Relaxed structures: Ra2TlTaO6

Films of Ra2TlTaO6 with (110) faces were cut to different thicknesses. Each has the bulk's composition, and bare surfaces. The in-plane lattice was held at the bulk's, and all atoms relaxed.

Ra2TlTaO6 (Fm-3m), relaxed in HSE06:
{"group": "Fm-3m", "cell": {"a": 8.487}, "sites": [["O", "24e", 0, 0, 0.2656], ["Ra", "8c", 0.25, 0.25, 0.25], ["Ta", "4b", 0, 0, 0.5], ["Tl", "4a", 0, 0, 0]]}

Ra2TlTaO6 (Fm-3m), relaxed in PBEsol:
{"group": "Fm-3m", "cell": {"a": 8.475}, "sites": [["O", "24e", 0, 0, 0.2655], ["Ra", "8c", 0.25, 0.25, 0.25], ["Ta", "4b", 0, 0, 0.5], ["Tl", "4a", 0, 0, 0]]}

The (110) surface of Ra2TlTaO6 (Fm-3m), 6.0 Å film, relaxed in HSE06:
20
Lattice="6.0009 0 0 0 8.4865 0 0 0 18.8058" pbc="T T F"
O 1.515 0 6.755
O 4.485 0 6.755
Ta 3 0 7.82
Ra 0 1.955 7.869
Ra 0 6.531 7.869
O 3 2.102 7.965
Tl 3 4.243 8.018
O 3 6.385 7.965
O 1.327 4.243 9.317
O 4.674 4.243 9.317
O 1.674 0 9.489
O 4.327 0 9.489
Tl 0 0 10.788
O 0 2.142 10.841
O 0 6.345 10.841
Ra 3 2.288 10.937
Ra 3 6.198 10.937
Ta 0 4.243 10.986
O 1.485 4.243 12.051
O 4.516 4.243 12.051

The (110) surface of Ra2TlTaO6 (Fm-3m), 6.0 Å film, relaxed in PBEsol:
20
Lattice="5.9927 0 0 0 8.4749 0 0 0 18.8058" pbc="T T F"
O 1.507 0 6.765
O 4.486 0 6.765
Ta 2.996 0 7.84
Ra 0 1.94 7.916
Ra 0 6.535 7.916
O 2.996 2.061 8.043
Tl 2.996 4.237 7.956
O 2.996 6.414 8.043
O 1.331 4.237 9.295
O 4.662 4.237 9.295
O 1.665 0 9.511
O 4.327 0 9.511
O 0 2.177 10.763
O 0 6.298 10.763
Tl 0 0 10.85
Ra 2.996 2.298 10.89
Ra 2.996 6.177 10.89
Ta 0 4.237 10.966
O 1.49 4.237 12.041
O 4.503 4.237 12.041

The (110) surface of Ra2TlTaO6 (Fm-3m), 6.0 Å film, relaxed in r2SCAN:
20
Lattice="6.0223 0 0 0 8.5168 0 0 0 18.8058" pbc="T T F"
O 1.528 0 6.747
O 4.494 0 6.747
Ta 3.011 0 7.822
Ra 0 1.967 7.88
Ra 0 6.55 7.88
O 3.011 2.079 8.017
Tl 3.011 4.258 7.981
O 3.011 6.438 8.017
O 1.34 4.258 9.309
O 4.682 4.258 9.309
O 1.671 0 9.496
O 4.352 0 9.496
Tl 0 0 10.825
O 0 2.18 10.788
O 0 6.337 10.788
Ra 3.011 2.292 10.926
Ra 3.011 6.225 10.926
Ta 0 4.258 10.984
O 1.483 4.258 12.059
O 4.539 4.258 12.059

The (110) surface of Ra2TlTaO6 (Fm-3m), 9.0 Å film, relaxed in HSE06:
30
Lattice="6.0009 0 0 0 8.4865 0 0 0 21.8022" pbc="T T F"
O 1.529 0 6.629
O 4.472 0 6.629
Ta 3 0 7.706
Ra 0 1.883 7.859
O 3 2.14 7.883
O 3 6.347 7.883
Ra 0 6.603 7.859
Tl 3 4.243 8.076
O 1.596 0 9.324
O 4.405 0 9.324
O 1.371 4.243 9.468
O 4.63 4.243 9.468
Tl 0 0 10.901
Ra 3 1.985 10.901
O 0 2.268 10.901
Ta 0 4.243 10.901
O 0 6.218 10.901
Ra 3 6.501 10.901
O 1.371 4.243 12.334
O 4.63 4.243 12.334
O 1.596 0 12.478
O 4.405 0 12.478
Tl 3 4.243 13.727
Ra 0 1.883 13.944
O 3 2.14 13.919
O 3 6.347 13.919
Ra 0 6.603 13.944
Ta 3 0 14.096
O 1.529 0 15.174
O 4.472 0 15.174

The (110) surface of Ra2TlTaO6 (Fm-3m), 9.0 Å film, relaxed in r2SCAN:
30
Lattice="6.0223 0 0 0 8.5168 0 0 0 21.8022" pbc="T T F"
O 1.538 0 6.612
O 4.485 0 6.612
Ta 3.011 0 7.694
Ra 0 1.898 7.863
O 3.011 2.128 7.914
O 3.011 6.389 7.914
Ra 0 6.619 7.863
Tl 3.011 4.258 8.045
O 1.601 0 9.317
O 4.421 0 9.317
O 1.378 4.258 9.466
O 4.644 4.258 9.466
Tl 0 0 10.901
Ra 3.011 2.001 10.901
O 0 2.284 10.901
Ta 0 4.258 10.901
O 0 6.233 10.901
Ra 3.011 6.516 10.901
O 1.378 4.258 12.336
O 4.644 4.258 12.336
O 1.601 0 12.485
O 4.421 0 12.485
Tl 3.011 4.258 13.757
Ra 0 1.898 13.939
O 3.011 2.128 13.889
O 3.011 6.389 13.889
Ra 0 6.619 13.939
Ta 3.011 0 14.108
O 1.538 0 15.19
O 4.485 0 15.19

The (110) surface of Ra2TlTaO6 (Fm-3m), 12.0 Å film, relaxed in HSE06:
40
Lattice="6.0009 0 0 0 8.4865 0 0 0 24.7987" pbc="T T F"
O 1.529 0 6.668
O 4.471 0 6.668
Ta 3 0 7.746
Ra 0 1.891 7.877
O 3 2.131 7.907
O 3 6.356 7.907
Ra 0 6.595 7.877
Tl 3 4.243 8.03
O 1.602 0 9.379
O 4.399 0 9.379
O 1.355 4.243 9.399
O 4.646 4.243 9.399
Tl 0 0 10.927
Ra 3 2.053 10.896
O 0 2.261 10.877
Ta 0 4.243 10.868
O 0 6.226 10.877
Ra 3 6.433 10.896
O 1.424 4.243 12.231
O 4.577 4.243 12.231
O 1.577 0 12.568
O 4.424 0 12.568
Ta 3 0 13.931
O 3 1.983 13.922
Ra 0 2.19 13.902
Tl 3 4.243 13.872
Ra 0 6.296 13.902
O 3 6.504 13.922
O 1.645 0 15.4
O 4.356 0 15.4
O 1.399 4.243 15.42
O 4.602 4.243 15.42
Tl 0 0 16.769
O 0 2.113 16.892
Ra 3 2.352 16.922
Ra 3 6.134 16.922
O 0 6.374 16.892
Ta 0 4.243 17.053
O 1.471 4.243 18.131
O 4.53 4.243 18.131

The (110) surface of Ra2TlTaO6 (Fm-3m), 12.0 Å film, relaxed in PBEsol:
40
Lattice="5.9927 0 0 0 8.4749 0 0 0 24.7987" pbc="T T F"
O 1.513 0 6.68
O 4.48 0 6.68
Ta 2.996 0 7.756
Ra 0 1.877 7.919
Ra 0 6.598 7.919
O 2.996 2.09 7.983
Tl 2.996 4.237 8
O 2.996 6.385 7.983
O 1.607 0 9.398
O 4.385 0 9.398
O 1.354 4.237 9.389
O 4.638 4.237 9.389
Tl 0 0 10.948
Ra 2.996 2.056 10.895
O 0 2.256 10.868
Ta 0 4.237 10.856
O 0 6.219 10.868
Ra 2.996 6.419 10.895
O 1.424 4.237 12.216
O 4.569 4.237 12.216
O 1.572 0 12.583
O 4.42 0 12.583
Ta 2.996 0 13.943
O 2.996 1.981 13.93
Ra 0 2.181 13.903
Tl 2.996 4.237 13.851
Ra 0 6.294 13.903
O 2.996 6.494 13.93
O 1.642 0 15.41
O 4.351 0 15.41
O 1.389 4.237 15.401
O 4.604 4.237 15.401
Tl 0 0 16.799
O 0 2.147 16.816
O 0 6.328 16.816
Ra 2.996 2.36 16.88
Ra 2.996 6.115 16.88
Ta 0 4.237 17.042
O 1.484 4.237 18.118
O 4.509 4.237 18.118
